Relaxed surfaces of Gd2BiO2 (I4/mmm)

Miller indices refer to the conventional cell with roughly a = 3.9 Å, c = 13.6 Å. A slab's termination, or an adsorbate's site, needn't be the most stable one. Unless it was free, the lattice is the bulk crystal's, which may come from another functional.

A (102) slab (14 Bi, 28 Gd and 28 O atoms, net moment 1 μB), relaxed in r2SCAN:
70
Lattice="7.8167 0 0 0 15.7233 0 0 0 27.249" pbc="T T F"
O 5.857 2.76 7.642
O 1.958 2.936 7.653
Gd 7.77 3.741 8.216
Gd 3.957 3.761 8.21
Bi 5.872 6.485 8.244
Gd 5.844 0.896 8.917
Gd 1.971 0.969 8.909
Bi 3.873 13.836 9.246
O 3.914 1.939 9.408
O 7.812 1.9 9.386
O 0.006 10.007 9.394
O 3.909 10.002 9.387
Bi 0.037 13.759 9.373
Gd 1.966 10.916 9.932
Gd 5.86 10.924 9.891
Gd 3.953 8.059 10.477
Gd 7.779 8.065 10.479
Bi 1.947 5.003 10.932
Bi 5.879 4.974 10.966
O 1.958 8.951 11.048
O 1.959 1.065 11.114
O 5.858 1.056 11.118
O 5.864 9.033 11.121
Gd 0 2.018 11.691
Gd 3.908 2.035 11.704
Gd 1.966 14.786 12.209
Gd 5.851 14.778 12.2
Bi 0.023 11.872 12.737
O 3.911 0.07 12.79
O 7.815 0.052 12.774
O 3.919 7.927 12.769
O 7.807 7.937 12.778
Bi 3.879 11.809 12.824
Gd 1.957 8.883 13.338
Gd 5.863 8.909 13.389
Gd 3.908 5.933 13.86
Gd 7.814 5.958 13.911
Bi 5.892 3.032 14.425
Bi 1.931 2.97 14.512
O 1.963 6.905 14.471
O 5.851 6.914 14.48
O 1.956 14.79 14.475
O 5.86 14.771 14.459
Gd 3.92 0.063 15.049
Gd 7.805 0.055 15.04
Gd 5.862 12.807 15.545
Gd 1.954 12.824 15.558
O 3.907 5.809 16.129
O 3.913 13.786 16.131
O 7.812 13.776 16.135
O 7.813 5.891 16.201
Bi 0.007 9.839 16.317
Bi 3.892 9.868 16.283
Gd 1.992 6.776 16.77
Gd 5.818 6.782 16.772
Gd 7.805 3.925 17.317
Gd 3.911 3.918 17.358
O 5.856 12.902 17.841
Bi 1.918 1.082 17.876
O 1.948 4.835 17.855
O 5.862 4.839 17.862
O 1.959 12.942 17.863
Bi 5.898 1.006 18.003
Gd 3.927 13.946 18.332
Gd 7.799 13.873 18.34
Bi 3.899 8.357 19.005
Gd 2.001 11.1 19.033
Gd 5.814 11.081 19.039
O 7.813 11.905 19.596
O 3.914 12.082 19.607
